Relaxed structures from a DFT study of Si on Rh's site paired with one Rh vacancy in RhSi (Pnma)

They can include metastable forms and reference structures, such as a clean host or a free molecule. Learned potentials proposed many of the starting structures, and made any amorphous part.

A periodic cell (Rh46Si49), relaxed in r2SCAN:
95
Lattice="0 -9.2694 6.3786 0 9.2694 6.3786 -11.0889 0 -6.3786" pbc="T T T"
Si -10.07 -2.303 -2.791
Si -10.13 0.79 -2.813
Si -10.109 3.856 -2.841
Rh -8.338 -3.844 -1.854
Rh -8.312 -0.666 -1.858
Rh -8.404 2.349 -1.923
Si -6.566 1.057 -1.419
Rh -5.503 -0.956 -1.279
Si -1.796 0.784 -0.398
Si -7.244 3.959 -0.401
Si -7.321 -5.396 -0.333
Si -7.345 -2.266 -0.345
Si -3.646 -0.944 0.293
Si -3.826 2.47 0.341
Si -9.365 -6.974 0.401
Si -9.343 -3.844 0.382
Si -9.299 -0.663 0.425
Si -9.417 2.24 0.411
Si -9.358 5.386 0.362
Rh -7.093 1.856 0.635
Rh -11.086 -5.402 1.294
Rh -5.552 -5.443 1.343
Rh -11.062 -2.284 1.298
Rh -5.522 -2.294 1.289
Si -5.401 0.366 1.281
Rh -11.049 0.753 1.285
Rh -0.085 0.763 1.309
Rh -11.075 3.829 1.299
Rh -5.493 4.024 1.262
Rh -11.085 6.915 1.297
Rh -2.977 0.771 1.809
Rh -8.368 -8.546 1.917
Rh -8.329 -5.393 1.897
Rh -2.75 -2.391 1.912
Rh -8.304 -2.295 1.91
Rh -2.753 3.898 1.92
Rh -8.327 6.92 1.921
Rh -8.291 3.956 1.966
Si -6.628 -7.003 2.772
Si -6.571 -3.87 2.818
Si -1.003 -3.898 2.842
Si -1.03 -0.802 2.821
Si -1.067 2.322 2.817
Si -6.603 8.445 2.803
Si -6.624 -0.858 2.912
Si -6.616 2.477 2.877
Si -6.587 5.452 2.89
Si -4.508 -2.326 3.549
Si -10.023 0.768 3.52
Si -4.475 6.889 3.524
Si -4.534 -8.413 3.603
Si -4.514 -5.441 3.61
Si -10.084 -2.298 3.56
Si -10.07 3.833 3.573
Si -4.509 3.857 3.554
Si -4.527 0.725 3.672
Rh -2.841 -6.917 4.482
Rh -8.339 -3.863 4.478
Rh -2.777 -3.873 4.485
Rh -8.359 -0.784 4.476
Rh -2.783 -0.792 4.458
Rh -8.35 2.296 4.492
Rh -2.825 2.3 4.461
Rh -2.776 5.375 4.482
Rh -2.77 8.471 4.46
Rh -0.023 -6.983 5.111
Rh -0.006 -3.875 5.101
Rh -5.557 -3.841 5.066
Rh -5.574 -0.827 5.124
Rh -0.003 -0.756 5.103
Rh -5.587 2.321 5.067
Rh -0.076 2.328 5.107
Rh -5.561 5.372 5.111
Rh -0.009 5.389 5.084
Si -1.733 -5.405 6.016
Si -7.314 -2.329 6.037
Si -1.723 -2.317 6.008
Si -7.343 0.753 6.033
Si -1.777 0.763 6.016
Si -1.768 3.835 6.029
Si -1.704 6.903 5.987
Si -3.763 -3.835 6.717
Si -9.38 -0.792 6.764
Si -3.79 -0.778 6.752
Si -3.814 2.283 6.751
Si -3.79 5.355 6.755
Rh -5.531 -2.337 7.683
Rh -5.564 0.707 7.657
Rh -2.744 -2.305 8.266
Rh -2.764 0.763 8.29
Rh -2.765 3.826 8.28
Si -1.009 -3.847 9.195
Si -1.005 -0.764 9.214
Si -1.013 2.293 9.222
Rh -0.022 -0.75 11.482

A periodic cell (Rh46Si49), relaxed in r2SCAN:
95
Lattice="0 -9.2694 6.3786 0 9.2694 6.3786 -11.0889 0 -6.3786" pbc="T T T"
Rh -11.067 0.81 -5.114
Si -10.11 -2.303 -2.796
Si -10.046 0.777 -2.832
Si -10.038 3.865 -2.823
Rh -8.335 -3.838 -1.918
Rh -8.336 -0.801 -1.926
Rh -8.32 2.308 -1.916
Rh -11.084 -3.887 -1.275
Rh -5.575 -0.792 -1.307
Rh -5.563 2.34 -1.34
Si -7.309 -5.385 -0.375
Si -7.295 0.747 -0.389
Si -1.734 0.77 -0.369
Si -7.295 3.88 -0.402
Si -7.248 -2.319 -0.335
Si -9.319 -3.851 0.349
Si -9.327 -0.794 0.342
Si -3.842 -0.611 0.308
Si -9.317 2.284 0.343
Si -3.812 2.365 0.294
Si -9.323 -6.935 0.368
Si -9.344 5.38 0.365
Rh -5.516 0.869 1.218
Rh -11.058 -5.393 1.297
Rh -5.529 -5.383 1.275
Rh -11.077 -2.325 1.273
Rh -11.079 0.739 1.284
Rh -11.064 3.791 1.273
Rh -5.552 3.832 1.265
Rh -8.312 -8.49 1.891
Rh -8.287 -5.372 1.887
Si -2.625 -2.721 1.905
Rh -8.274 -2.334 1.9
Rh -8.3 0.742 1.886
Rh -2.719 0.936 1.922
Rh -8.31 3.828 1.888
Rh -2.756 3.845 1.881
Rh -8.399 6.945 1.876
Rh -4.319 -1.23 2.55
Si -6.568 -6.932 2.803
Si -6.526 -3.753 2.761
Si -6.642 -0.846 2.774
Si -1.05 -0.617 2.844
Si -6.583 2.298 2.824
Si -0.988 2.346 2.847
Si -6.605 5.39 2.8
Si -6.59 8.477 2.783
Si -0.87 -4.032 2.893
Si -4.547 -8.484 3.519
Si -4.57 -5.354 3.528
Si -10.091 -2.324 3.547
Si -10.082 0.747 3.534
Si -4.539 3.853 3.527
Si -4.567 6.935 3.53
Si -4.468 0.872 3.586
Si -10.018 3.816 3.577
Rh -2.799 5.356 4.439
Rh -2.786 -6.985 4.452
Rh -2.727 -4.043 4.464
Rh -8.317 -3.844 4.46
Rh -8.391 -0.76 4.457
Rh -8.323 2.302 4.48
Rh -2.782 2.341 4.498
Rh -2.812 8.504 4.496
Si -3.79 -2.031 4.603
Rh -5.537 -3.754 5.043
Rh -0.001 -6.982 5.082
Rh -5.629 -0.741 5.108
Rh -0.066 -0.734 5.082
Rh -5.564 2.318 5.086
Rh -0.002 2.309 5.079
Rh -5.584 5.398 5.087
Rh -0.009 5.391 5.105
Si -1.752 6.907 5.892
Si -1.7 -5.468 6.04
Si -7.355 -2.298 5.998
Si -1.759 -2.231 5.96
Si -1.739 0.742 5.955
Si -7.334 0.768 6.026
Si -1.733 3.856 6.015
Si -9.381 -0.765 6.747
Si -3.796 2.312 6.746
Si -3.849 5.325 6.652
Si -3.828 -3.913 6.761
Si -3.852 -0.822 6.792
Rh -5.592 -2.365 7.646
Rh -5.555 0.789 7.666
Rh -0.202 6.953 7.755
Rh -2.778 0.739 8.22
Rh -2.789 -2.381 8.285
Rh -2.747 3.888 8.274
Si -1.015 -3.866 9.19
Si -1.039 -0.805 9.191
Si -1.016 2.267 9.187
Rh -0.05 -0.787 11.481

A periodic cell (Rh46Si49), relaxed in r2SCAN:
95
Lattice="0 -9.2694 6.3786 0 9.2694 6.3786 -11.0889 0 -6.3786" pbc="T T T"
Rh -11.086 0.825 -5.097
Si -10.098 -2.309 -2.829
Si -10.043 0.815 -2.82
Si -10.081 3.856 -2.839
Rh -8.332 -3.85 -1.897
Rh -8.34 -0.782 -1.902
Rh -8.328 2.332 -1.901
Rh -5.569 -0.759 -1.26
Rh -5.551 2.322 -1.273
Si -7.286 -5.397 -0.362
Si -7.315 0.776 -0.371
Si -7.3 3.861 -0.354
Si -7.282 -2.314 -0.35
Si -1.735 0.774 -0.317
Si -9.322 -6.933 0.359
Si -9.337 -3.854 0.365
Si -9.333 -0.773 0.364
Si -3.768 -0.505 0.378
Si -3.77 2.243 0.419
Si -9.342 2.312 0.36
Si -9.35 5.407 0.381
Rh -11.086 -5.402 1.279
Rh -5.521 -5.427 1.305
Rh -11.083 -2.316 1.291
Rh -5.457 -2.286 1.317
Rh -11.084 0.748 1.291
Rh -5.523 0.805 1.288
Rh -11.086 3.827 1.284
Rh -5.535 3.867 1.303
Rh -8.295 -8.482 1.907
Rh -8.303 -5.399 1.896
Rh -8.303 -2.308 1.907
Si -2.775 -2.109 1.927
Rh -8.315 0.777 1.902
Rh -8.315 3.86 1.9
Rh -2.769 3.889 1.866
Rh -8.337 6.954 1.904
Si -6.554 -6.954 2.84
Si -6.559 -3.861 2.8
Si -0.99 -3.933 2.803
Si -6.566 -0.744 2.811
Si -0.952 -0.61 2.843
Si -6.568 2.33 2.833
Si -1.072 2.321 2.777
Si -6.566 5.408 2.833
Si -6.568 8.496 2.841
Si -4.493 0.796 3.498
Si -4.524 3.851 3.546
Si -4.525 -8.502 3.559
Si -4.506 -5.428 3.563
Si -10.062 -2.319 3.564
Si -4.617 -2.308 3.616
Si -10.064 0.771 3.558
Si -10.063 3.855 3.557
Si -4.527 6.964 3.569
Rh -2.791 -0.787 4.328
Rh -2.785 -3.779 4.371
Rh -2.788 2.299 4.425
Rh -2.769 -6.989 4.479
Rh -8.322 -3.866 4.478
Rh -8.315 -0.766 4.482
Rh -8.321 2.329 4.482
Rh -2.784 5.398 4.486
Rh -2.776 8.503 4.47
Rh 0.001 -6.948 5.086
Rh -5.547 -3.896 5.096
Rh -0.025 -3.854 5.083
Rh -11.073 -0.767 5.114
Rh -0.03 -0.757 5.092
Rh -5.545 -0.719 5.091
Rh -5.551 2.315 5.093
Rh -0.017 2.321 5.087
Rh -5.55 5.402 5.11
Rh -0.006 5.396 5.106
Si -1.72 6.955 5.917
Si -1.764 -5.401 5.975
Si -7.307 -2.318 6.013
Si -1.746 -2.304 5.992
Si -7.3 0.786 6.023
Si -1.756 0.767 5.987
Si -1.748 3.845 6.012
Si -3.805 -3.85 6.728
Si -3.811 -0.777 6.726
Si -3.802 2.272 6.729
Si -9.321 -0.761 6.757
Si -3.782 5.371 6.773
Rh -5.55 -2.314 7.671
Rh -5.535 0.76 7.679
Rh -0.124 7.009 7.703
Rh -2.763 0.729 8.248
Rh -2.769 -2.309 8.253
Rh -2.754 3.762 8.28
Si -1.02 -3.858 9.2
Si -1.013 -0.778 9.219
Si -1.012 2.277 9.212

A periodic cell (Rh46Si49), relaxed in r2SCAN:
95
Lattice="0 -9.2694 6.3786 0 9.2694 6.3786 -11.0889 0 -6.3786" pbc="T T T"
Rh -11.083 0.754 -5.059
Si -10.066 -2.369 -2.839
Si -10.08 0.782 -2.814
Si -10.071 3.889 -2.796
Rh -8.301 -3.869 -1.892
Rh -8.344 -0.738 -1.899
Rh -8.337 2.325 -1.886
Rh -5.602 -0.666 -1.391
Rh -11.076 -3.921 -1.27
Rh -5.559 2.32 -1.289
Si -3.924 -1.914 -0.498
Si -7.315 -5.426 -0.371
Si -7.327 -2.288 -0.373
Si -7.297 0.799 -0.339
Si -1.793 0.753 -0.314
Si -7.328 3.861 -0.345
Si -9.341 -6.96 0.37
Si -9.313 -3.869 0.37
Si -9.332 -0.766 0.357
Si -9.342 2.323 0.381
Si -3.804 2.285 0.373
Si -9.383 5.441 0.411
Rh -5.559 -5.459 1.288
Rh -11.074 -5.381 1.326
Rh -11.056 -2.332 1.285
Rh -5.418 -2.34 1.293
Rh -11.08 0.759 1.274
Rh -5.529 0.822 1.331
Rh -11.083 3.874 1.304
Rh -5.535 3.864 1.295
Si -3.186 -1.378 1.783
Rh -8.321 -8.506 1.901
Rh -8.312 -5.419 1.903
Rh -8.262 -2.311 1.899
Rh -8.308 0.767 1.891
Rh -2.729 0.868 1.945
Rh -8.311 3.877 1.908
Rh -2.754 3.902 1.911
Rh -8.331 6.946 1.898
Si -6.594 -6.99 2.833
Si -6.584 -3.899 2.821
Si -1.009 -3.795 2.794
Si -0.867 -0.936 2.776
Si -6.538 -0.752 2.81
Si -6.562 2.318 2.821
Si -0.989 2.347 2.846
Si -6.57 5.41 2.794
Si -6.598 8.508 2.775
Si -4.577 7.002 3.428
Si -4.511 -8.437 3.487
Si -4.513 -5.435 3.545
Si -10.05 0.784 3.533
Si -4.56 -2.41 3.622
Si -10.058 -2.293 3.559
Si -4.509 0.8 3.575
Si -10.07 3.85 3.552
Si -4.529 3.877 3.558
Rh -2.758 -0.934 4.308
Rh -2.768 -3.917 4.437
Rh -2.76 8.631 4.359
Rh -2.773 -6.957 4.482
Rh -8.344 -3.868 4.477
Rh -8.311 -0.768 4.469
Rh -8.327 2.305 4.472
Rh -2.77 2.389 4.482
Rh -2.809 5.54 4.605
Rh -0.011 -6.971 5.103
Rh -5.57 -3.95 5.095
Rh -5.525 -0.779 5.059
Rh -0.013 -0.792 5.086
Rh -11.079 -0.724 5.131
Rh -5.555 2.327 5.083
Rh -0.008 2.334 5.095
Rh -5.545 5.465 5.069
Rh -0.028 5.486 5.163
Si -1.745 0.743 5.92
Si -1.73 -5.434 6.038
Si -1.723 -2.365 5.978
Si -7.325 -2.321 6.001
Si -7.309 0.763 6.005
Si -1.715 3.891 6.019
Si -1.545 7.101 6.136
Si -3.797 -3.885 6.724
Si -3.78 -0.795 6.69
Si -3.778 2.271 6.699
Si -9.36 -0.795 6.774
Si -3.85 5.129 6.792
Rh -5.534 -2.311 7.607
Rh -5.541 0.767 7.636
Rh -2.752 -2.346 8.248
Rh -2.758 0.756 8.193
Rh -2.743 3.793 8.293
Si -1.029 -3.833 9.242
Si -0.994 -0.782 9.164
Si -0.998 2.284 9.204

A periodic cell (Rh46Si49), relaxed in r2SCAN:
95
Lattice="0 -9.2694 6.3786 0 9.2694 6.3786 -11.0889 0 -6.3786" pbc="T T T"
Rh -11.044 0.887 -5.006
Si -10.052 3.833 -2.852
Si -10.077 -2.305 -2.813
Si -10.048 0.793 -2.794
Rh -8.335 -3.838 -1.927
Rh -8.316 -0.769 -1.917
Rh -8.325 2.318 -1.919
Rh -5.563 2.308 -1.338
Rh -11.088 5.364 -1.306
Si -7.305 -5.392 -0.4
Si -7.264 -2.275 -0.43
Si -7.287 0.759 -0.414
Si -7.305 3.864 -0.389
Si -4.013 -0.615 0.224
Si -9.35 -6.917 0.32
Si -9.319 -3.855 0.326
Si -3.765 2.307 0.295
Si -9.322 -0.767 0.359
Si -9.337 2.318 0.355
Si -9.332 5.398 0.352
Si -1.635 -0.359 0.478
Rh -5.529 -2.229 1.197
Rh -5.568 0.83 1.229
Rh -11.087 -5.396 1.27
Rh -5.55 -5.383 1.265
Rh -11.077 -2.396 1.264
Rh -5.546 3.853 1.257
Rh -2.748 -2.176 1.755
Rh -8.302 -8.455 1.88
Rh -8.309 -5.392 1.867
Rh -8.302 -2.314 1.882
Rh -8.336 0.786 1.891
Rh -8.319 3.86 1.888
Rh -2.784 3.866 1.878
Rh -8.346 6.955 1.873
Rh -2.798 0.915 2.001
Si -6.566 -6.934 2.796
Si -6.575 -3.827 2.777
Si -1.029 -3.838 2.801
Si -6.588 -0.74 2.8
Si -6.597 2.338 2.826
Si -6.577 5.405 2.808
Si -6.58 8.454 2.821
Si -0.981 -0.714 2.932
Si -1.046 2.386 2.873
Si -4.568 -5.369 3.514
Si -10.063 -2.345 3.539
Si -4.529 -2.279 3.497
Si -10.109 0.802 3.55
Si -4.56 3.838 3.534
Si -10.084 3.872 3.538
Si -4.691 -8.652 3.585
Si -4.564 0.772 3.575
Si -4.549 7.029 3.566
Rh -2.829 -6.848 4.416
Rh -2.804 -3.814 4.449
Rh -2.814 5.347 4.445
Rh -8.334 -3.866 4.457
Rh -8.384 -0.757 4.461
Rh -2.805 -0.792 4.491
Rh -8.339 2.321 4.468
Rh -2.8 2.31 4.545
Rh -0.029 -6.893 5.028
Rh -5.573 -3.827 5.034
Rh -0.023 -3.852 5.065
Rh -5.59 -0.778 5.074
Rh -0.024 -0.757 5.132
Rh -5.567 2.313 5.085
Rh -0.017 2.321 5.102
Rh -5.564 5.428 5.056
Si -1.708 6.683 5.946
Si -1.754 -5.43 5.987
Si -7.333 -2.315 5.989
Si -1.76 -2.331 6.014
Si -7.314 0.787 6.003
Si -1.778 0.759 6.048
Si -1.78 3.825 6.04
Si -3.828 -3.88 6.7
Si -9.319 -0.734 6.732
Si -3.843 5.445 6.719
Si -3.835 -0.811 6.76
Si -3.812 2.297 6.818
Rh -5.57 -2.366 7.629
Rh -5.544 0.762 7.652
Rh -0.032 0.775 7.679
Rh -0.003 3.881 7.656
Rh -0.012 7.02 7.67
Rh -2.79 -2.363 8.301
Rh -2.788 3.944 8.256
Rh -2.799 0.62 8.431
Si -0.997 -0.857 9.116
Si -1.044 -3.881 9.194
Si -1.048 2.354 9.163
Si -2.371 0.176 10.954
Rh -0.14 -0.786 11.445

A periodic cell (Rh46Si49), relaxed in r2SCAN:
95
Lattice="0 -9.2694 6.3786 0 9.2694 6.3786 -11.0889 0 -6.3786" pbc="T T T"
Rh -11.079 0.759 -5.085
Si -10.065 -2.319 -2.864
Si -10.048 0.789 -2.824
Si -10.057 3.872 -2.831
Rh -8.317 -3.863 -1.902
Rh -8.317 -0.774 -1.902
Rh -8.319 2.323 -1.905
Rh -11.087 -6.965 -1.296
Rh -5.559 -0.767 -1.313
Rh -11.088 2.328 -1.296
Rh -5.543 2.299 -1.301
Si -7.297 -5.414 -0.372
Si -7.274 -2.319 -0.364
Si -7.297 0.776 -0.372
Si -1.724 0.759 -0.374
Si -7.315 3.86 -0.359
Si -3.83 -0.676 0.301
Si -9.331 -6.956 0.367
Si -9.315 -3.86 0.355
Si -9.315 -0.777 0.355
Si -9.332 2.319 0.367
Si -3.776 2.335 0.353
Si -9.374 5.443 0.398
Rh -11.073 -5.388 1.289
Rh -5.525 -5.42 1.288
Rh -11.051 -2.319 1.279
Rh -5.398 -2.318 1.297
Rh -11.073 0.751 1.289
Rh -5.525 0.782 1.288
Rh -11.079 3.873 1.293
Rh -5.532 3.866 1.279
Rh -8.308 -8.515 1.896
Rh -8.298 -5.411 1.888
Rh -8.258 -2.318 1.897
Rh -8.298 0.774 1.888
Rh -2.749 0.75 1.876
Rh -8.308 3.877 1.896
Rh -2.755 3.895 1.858
Rh -8.322 6.95 1.894
Si -2.821 -2.312 2.01
Si -6.563 -6.971 2.817
Si -6.561 -3.887 2.812
Si -0.914 -3.817 2.792
Si -6.561 -0.75 2.813
Si -0.911 -0.819 2.794
Si -6.562 2.333 2.818
Si -1.004 2.335 2.807
Si -6.561 5.411 2.805
Si -6.561 8.491 2.804
Si -4.517 -8.499 3.526
Si -4.505 -5.439 3.543
Si -10.057 0.76 3.548
Si -4.504 0.801 3.544
Si -4.517 3.862 3.527
Si -4.531 6.95 3.522
Si -10.052 -2.319 3.555
Si -10.048 3.844 3.554
Si -4.633 -2.32 3.66
Rh -2.77 -3.796 4.364
Rh -2.77 -0.844 4.364
Rh -2.764 -6.979 4.455
Rh -8.321 -3.868 4.471
Rh -8.321 -0.771 4.471
Rh -8.319 2.309 4.474
Rh -2.764 2.342 4.455
Rh -2.782 5.424 4.482
Rh -2.782 8.478 4.481
Rh -5.547 -3.937 5.082
Rh -0.001 -3.878 5.08
Rh 0 -0.76 5.081
Rh -5.547 -0.702 5.082
Rh -5.543 2.333 5.078
Rh -5.559 5.4 5.066
Rh -0.008 5.422 5.133
Si -1.735 -5.401 5.968
Si -7.31 -2.319 6.006
Si -1.72 -2.319 5.985
Si -7.315 0.771 6.019
Si -1.735 0.763 5.967
Si -1.724 3.873 6.005
Si -1.69 6.951 5.983
Si -3.789 -3.855 6.711
Si -3.789 -0.783 6.71
Si -3.777 2.295 6.73
Si -3.829 5.309 6.682
Si -9.373 -0.811 6.777
Rh -5.522 -2.319 7.631
Rh -5.532 0.766 7.657
Rh -2.745 -2.318 8.248
Rh -2.755 0.737 8.237
Rh -2.749 3.877 8.255
Si -1.008 -3.847 9.2
Si -1.008 -0.79 9.2
Si -1.003 2.297 9.186
Rh -0.008 -0.79 11.511

A periodic cell (Rh46Si49), relaxed in r2SCAN:
95
Lattice="0 -9.2694 6.3786 0 9.2694 6.3786 -11.0889 0 -6.3786" pbc="T T T"
Si -10.108 -2.303 -2.784
Si -10.056 0.792 -2.825
Si -10.079 3.847 -2.849
Rh -8.342 -3.837 -1.917
Rh -8.336 -0.801 -1.918
Rh -8.347 2.312 -1.929
Rh -11.077 -6.988 -1.278
Rh -5.582 -0.744 -1.32
Rh -5.582 2.292 -1.337
Si -7.313 -5.367 -0.371
Si -7.351 0.759 -0.393
Si -7.341 3.822 -0.359
Si -7.252 -2.32 -0.334
Si -1.722 0.763 -0.327
Si -3.799 -0.31 0.226
Si -9.315 -6.956 0.364
Si -9.335 -3.855 0.358
Si -9.331 -0.793 0.366
Si -9.349 2.305 0.352
Si -3.782 2.272 0.351
Si -9.344 5.407 0.355
Rh -5.579 0.955 1.189
Rh -11.069 -5.441 1.297
Rh -5.533 -5.378 1.278
Rh -11.088 -2.322 1.265
Rh -11.087 0.767 1.297
Rh -0.002 0.782 1.292
Rh -11.077 3.837 1.287
Rh -5.553 3.857 1.28
Rh -8.3 -8.504 1.892
Rh -8.302 -5.392 1.882
Si -2.627 -2.623 1.859
Rh -8.255 -2.348 1.915
Rh -8.338 0.771 1.892
Rh -2.765 3.822 1.872
Rh -8.326 3.866 1.892
Rh -8.386 6.952 1.879
Rh -4.312 -1.08 2.354
Si -6.64 -0.792 2.686
Si -6.58 -6.956 2.792
Si -6.573 -3.845 2.792
Si -6.607 2.343 2.828
Si -1.071 2.281 2.797
Si -6.603 5.429 2.783
Si -6.59 8.482 2.776
Si -0.904 -3.993 2.896
Si -1.005 -0.634 2.868
Si -4.537 -8.487 3.504
Si -4.535 -5.476 3.496
Si -10.07 -2.33 3.546
Si -10.07 0.756 3.548
Si -4.464 0.982 3.492
Si -4.544 3.88 3.5
Si -4.545 6.967 3.52
Si -10.037 3.824 3.573
Si -4.238 -2.408 4.193
Rh -2.768 -7.014 4.433
Rh -2.795 2.41 4.439
Rh -2.8 5.379 4.405
Rh -2.777 8.498 4.439
Rh -2.743 -4.117 4.479
Rh -8.328 -3.893 4.468
Rh -8.298 -0.755 4.46
Rh -2.735 -0.549 4.497
Rh -8.327 2.332 4.476
Rh -5.491 -0.619 5.021
Rh -5.554 -4.037 5.087
Rh -0.011 -3.916 5.111
Rh -11.077 -0.784 5.1
Rh -0.008 -0.727 5.1
Rh -0.02 2.347 5.091
Rh -5.572 2.4 5.092
Rh -5.584 5.434 5.082
Rh -0.011 5.39 5.097
Si -7.289 -2.318 5.944
Si -1.763 -2.324 5.902
Si -1.73 6.926 5.854
Si -7.301 0.789 6.002
Si -1.735 0.877 6.047
Si -1.735 3.898 6.014
Si -1.719 -5.539 6.067
Si -3.853 5.378 6.649
Si -9.329 -0.768 6.731
Si -3.8 2.342 6.747
Si -3.789 -3.914 6.755
Si -3.793 -0.731 6.755
Rh -5.568 -2.326 7.602
Rh -5.537 0.773 7.639
Rh -0.194 6.978 7.742
Rh -2.791 -2.32 8.206
Rh -2.764 0.796 8.261
Rh -2.753 3.933 8.255
Si -1.017 -3.866 9.159
Si -1.015 -0.785 9.18
Si -1.006 2.293 9.204

A periodic cell (Rh46Si49), relaxed in r2SCAN:
95
Lattice="0 -9.2694 6.3786 0 9.2694 6.3786 -11.0889 0 -6.3786" pbc="T T T"
Rh -11.075 0.75 -5.085
Si -10.061 -2.329 -2.865
Si -10.044 0.779 -2.824
Si -10.053 3.862 -2.831
Rh -8.313 -3.873 -1.901
Rh -8.314 -0.785 -1.902
Rh -8.315 2.313 -1.904
Rh -11.083 -6.974 -1.296
Rh -11.085 -3.887 -1.298
Rh -11.086 -0.77 -1.298
Rh -5.555 -0.777 -1.313
Rh -11.083 2.318 -1.296
Rh -5.539 2.288 -1.301
Si -7.293 -5.423 -0.372
Si -7.27 -2.329 -0.363
Si -1.72 0.749 -0.373
Si -7.294 0.766 -0.372
Si -7.311 3.85 -0.359
Si -3.826 -0.687 0.301
Si -9.327 -6.966 0.367
Si -9.311 -3.87 0.355
Si -9.311 -0.787 0.355
Si -9.328 2.309 0.367
Si -3.772 2.325 0.353
Si -9.369 5.433 0.399
Rh -11.069 -5.398 1.289
Rh -5.521 -5.431 1.289
Rh -11.047 -2.329 1.279
Rh -5.394 -2.329 1.297
Rh -11.069 0.741 1.289
Rh -5.521 0.772 1.288
Rh -11.075 3.863 1.293
Rh -5.528 3.855 1.28
Rh -8.304 -8.524 1.896
Rh -8.294 -5.421 1.889
Rh -8.254 -2.328 1.897
Rh -2.745 0.74 1.876
Rh -8.294 0.764 1.888
Rh -8.304 3.866 1.896
Rh -2.751 3.884 1.859
Rh -8.318 6.94 1.894
Si -2.818 -2.322 2.01
Si -6.559 -6.981 2.818
Si -6.558 -3.898 2.812
Si -0.912 -3.828 2.792
Si -6.557 -0.76 2.813
Si -0.907 -0.829 2.794
Si -6.558 2.323 2.818
Si -0.999 2.325 2.807
Si -6.557 5.401 2.804
Si -6.557 8.481 2.804
Si -4.513 -8.509 3.526
Si -4.501 -5.45 3.543
Si -10.052 0.751 3.548
Si -4.5 0.791 3.544
Si -4.513 3.852 3.527
Si -4.527 6.941 3.522
Si -10.048 -2.328 3.555
Si -10.044 3.834 3.554
Si -4.629 -2.33 3.661
Rh -2.766 -3.807 4.365
Rh -2.766 -0.855 4.364
Rh -2.76 -6.989 4.456
Rh -8.317 -3.877 4.472
Rh -8.317 -0.78 4.472
Rh -8.315 2.299 4.474
Rh -2.759 2.333 4.455
Rh -2.778 5.415 4.483
Rh -2.778 8.469 4.481
Rh -5.543 -3.946 5.082
Rh -5.543 -0.712 5.082
Rh -5.538 2.323 5.078
Rh -5.555 5.391 5.066
Rh -0.003 5.412 5.133
Si -1.731 -5.411 5.969
Si -7.306 -2.329 6.007
Si -1.716 -2.329 5.985
Si -7.311 0.762 6.02
Si -1.732 0.753 5.967
Si -1.72 3.864 6.005
Si -1.685 6.942 5.984
Si -3.785 -3.865 6.712
Si -3.785 -0.793 6.711
Si -3.772 2.286 6.731
Si -3.826 5.299 6.683
Si -9.369 -0.821 6.777
Rh -5.518 -2.328 7.632
Rh -5.528 0.756 7.658
Rh -2.741 -2.328 8.248
Rh -2.751 0.727 8.237
Rh -2.746 3.867 8.255
Si -1.004 -3.857 9.201
Si -1.004 -0.8 9.2
Si -0.999 2.287 9.186
Rh -0.003 -0.799 11.511

A periodic cell (Rh46Si49), relaxed in r2SCAN:
95
Lattice="0 -9.2694 6.3786 0 9.2694 6.3786 -11.0889 0 -6.3786" pbc="T T T"
Rh -11.065 0.871 -5.066
Si -10.077 -2.308 -2.863
Si -10.042 3.784 -2.872
Si -10.034 0.777 -2.811
Rh -8.32 -3.846 -1.895
Rh -8.314 -0.782 -1.89
Rh -8.322 2.316 -1.896
Rh -11.075 -6.874 -1.295
Rh -5.557 -0.777 -1.291
Rh -5.556 2.328 -1.28
Rh -11.071 5.209 -1.289
Rh -11.081 -0.76 -1.24
Si -7.298 -5.403 -0.361
Si -7.312 0.775 -0.366
Si -7.283 -2.322 -0.344
Si -7.324 3.868 -0.345
Si -9.309 -6.942 0.366
Si -9.317 -3.851 0.384
Si -9.306 -0.778 0.391
Si -3.929 -0.654 0.385
Si -9.327 2.332 0.378
Si -3.816 2.3 0.414
Si -9.377 5.45 0.401
Rh -1.772 -1.091 0.869
Rh -11.065 -5.435 1.291
Rh -5.53 -5.408 1.303
Rh -5.462 -2.367 1.318
Rh -11.068 -2.315 1.337
Rh -11.067 0.793 1.317
Rh -5.505 0.802 1.28
Rh -11.072 3.886 1.314
Rh -5.542 3.862 1.29
Rh -8.291 -8.499 1.918
Rh -8.288 -5.411 1.9
Rh -8.286 -2.319 1.926
Rh -8.29 0.789 1.902
Rh -8.305 3.892 1.907
Rh -2.765 3.855 1.86
Rh -8.328 6.966 1.895
Si -3.013 -2.636 2.099
Si -6.559 -6.957 2.844
Si -0.868 -3.774 2.822
Si -6.565 -0.749 2.822
Si -6.572 2.326 2.833
Si -1.075 2.316 2.815
Si -6.562 5.423 2.813
Si -6.553 8.487 2.821
Si -6.575 -3.878 2.853
Si -0.952 -0.709 2.957
Si -10.039 0.827 3.544
Si -4.453 0.786 3.482
Si -4.55 3.792 3.506
Si -4.538 -8.48 3.56
Si -4.529 -5.407 3.571
Si -10.062 -2.328 3.631
Si -10.039 3.9 3.559
Si -4.493 6.947 3.581
Si -4.659 -2.261 3.728
Rh -2.773 -3.754 4.402
Rh -2.793 5.215 4.427
Rh -2.78 -6.882 4.494
Rh -8.321 -3.881 4.49
Rh -8.313 -0.743 4.489
Rh -2.781 -0.739 4.491
Rh -8.317 2.335 4.481
Rh -2.786 2.259 4.454
Rh -2.747 8.629 4.474
Rh -5.551 -3.914 5.115
Rh 0.001 -3.844 5.143
Rh -11.051 -0.643 5.109
Rh -5.55 -0.645 5.128
Rh -5.553 2.314 5.095
Rh -0.003 2.281 5.106
Rh -5.568 5.364 5.058
Si -1.557 6.837 5.458
Si -1.661 -8.341 5.972
Si -1.741 -5.341 6.007
Si -7.311 -2.306 6.01
Si -1.734 -2.293 6.048
Si -7.314 0.789 6.041
Si -1.725 3.81 6.047
Si -1.746 0.786 6.05
Si -3.853 5.269 6.621
Si -3.795 -3.847 6.754
Si -9.351 -0.783 6.785
Si -3.797 -0.76 6.806
Si -3.796 2.313 6.766
Rh -5.525 -2.319 7.655
Rh -5.529 0.792 7.689
Rh -2.75 -2.329 8.311
Rh -2.756 0.813 8.294
Rh -2.753 3.963 8.288
Si -0.993 -3.896 9.177
Si -1.002 -0.748 9.202
Si -1.008 2.347 9.211
